Ca2MgNi2O6 (Amm2)

This crystal was derived from Ca3Ni2O6 (I4/mmm; itself a constructed crystal) by replacing 33.3% of the Ca by Mg in an ordered pattern.

Method
The geometry is from r2SCAN (VASP, 520 eV cutoff) under symmetry constraints. Values from PBEsol (VASP) follow a separate relaxation.

Computing times, on virtual CPUs of a shared Intel Xeon server
Method | k-points | One run
r2SCAN (VASP) | 6×6×6 | not given
PBEsol (VASP) | 6×6×6 | not given
HSE06 (VASP) | 3×3×3 | not given
PBEsol+DMFT (w2dynamics) | 8×8×8 | 28 min on 16 CPUs
One run is the wall time to compute the 22-atom cell from scratch, at fixed geometry with those k-points, plus any analysis of its bands, orbitals and charges, which differs between methods. DMFT's k-points and times are for primitive cells, which can have fewer atoms, and one run covers its bands and all the iterations of its loop.

A machine-learned potential finds that this structure, once disturbed, distorts and gains at least 68 meV per atom. r2SCAN tends to overstate a metal's moments. r2SCAN often misses the gap of magnetic compounds like this one. The density of states is a broadened average over interpolated bands, and can be 20% or more from the value at the Fermi level itself. The spins were started parallel, and another order may lie lower.

Structure
data_Ca2MgNi2O6
_symmetry_space_group_name_H-M 'Amm2'
_symmetry_Int_Tables_number 38
_cell_length_a 5.145
_cell_length_b 5.144
_cell_length_c 18.601
_cell_angle_alpha 90
_cell_angle_beta 90
_cell_angle_gamma 90
loop_
_atom_site_label
_atom_site_fract_x
_atom_site_fract_y
_atom_site_fract_z
O1 0 0 0.6981
O2 0.5 0 0.1983
O3 0.5 0 0.7975
O4 0 0 0.3017
O5 0.2433 0.2566 0.4216
O6 0.2422 0.2423 0.0772
Mg1 0 0 0.9998
Ca1 0.5 0 0.501
Ca2 0 0 0.8202
Ca3 0.5 0 0.3182
Mg2 0.5 0 0.693
Ca4 0 0 0.1789
Ni1 0 0 0.5963
Ni2 0.5 0 0.0962
Ni3 0.5 0 0.9022
Ni4 0 0 0.4037

Properties
Property | Method and value
Formation energy (eV/atom) | r2SCAN gives −2.067, PBEsol gives −1.876
Spin moment per atom (μB) | r2SCAN gives 0.18, PBEsol gives 0.15
Volume per atom (Å³) | r2SCAN gives 11.19, PBEsol gives 11.00
Density of states within 0.4 eV of E_F (states/eV per atom) | r2SCAN gives 0.24, PBEsol gives 0.39

It has no band gap in r2SCAN, and the states at the Fermi level are mainly Ni d and O p. Dynamical mean-field theory (PBEsol+DMFT in w2dynamics; U = 8.9 eV and J = 0.93 eV on Ni d; a static U of 8 eV on O p) describes the paramagnet at 600 K. Such results depend on U and J, and some true Mott insulators stay metals. The paramagnet is a metal whose carriers scatter off the localised d electrons of Ni, so no mass enhancement is given. It has unscreened d moments of up to 1.0 μB.

Stability
At 0 K, the machine-learned potential SevenNet-l3i5 finds it unstable, with imaginary vibration at the zone centre (down to 264i cm⁻¹).